Relaxed structures from a DFT study of a free-standing 0.64 nm diameter [100] nanowire of PtSi (Pnma); 12 atoms per repeat

They can include metastable forms, forms that only their symmetry keeps from distorting, and reference structures, such as a clean host or a free molecule. Many lattices were held, and may come from another functional.

A wire (6 Pt and 6 Si atoms), relaxed in PBEsol:
12
Lattice="5.6158 0 0 0 17.1 0 0 -8.55 14.809" pbc="T F F"
Pt 0.159 4.275 4.922
Pt 2.942 4.275 5.054
Si 4.413 2.653 5.939
Si 4.413 5.897 5.939
Si 1.411 4.275 6.877
Pt 2.79 2.54 7.75
Pt 2.79 6.01 7.75
Pt 5.597 2.729 8.049
Pt 5.597 5.821 8.049
Si 3.943 4.275 8.958
Si 1.668 3.064 9.784
Si 1.668 5.487 9.784

A wire (6 Pt and 6 Si atoms), relaxed in r2SCAN:
12
Lattice="5.6158 0 0 0 17.1 0 0 -8.55 14.809" pbc="T F F"
Pt 0.152 4.275 4.915
Pt 2.952 4.275 5.062
Si 4.42 2.632 5.93
Si 4.42 5.918 5.93
Si 1.396 4.275 6.867
Pt 2.78 2.538 7.743
Pt 2.779 6.011 7.743
Pt 5.592 2.729 8.057
Pt 5.592 5.82 8.057
Si 3.923 4.275 8.953
Si 1.693 3.066 9.799
Si 1.694 5.484 9.799
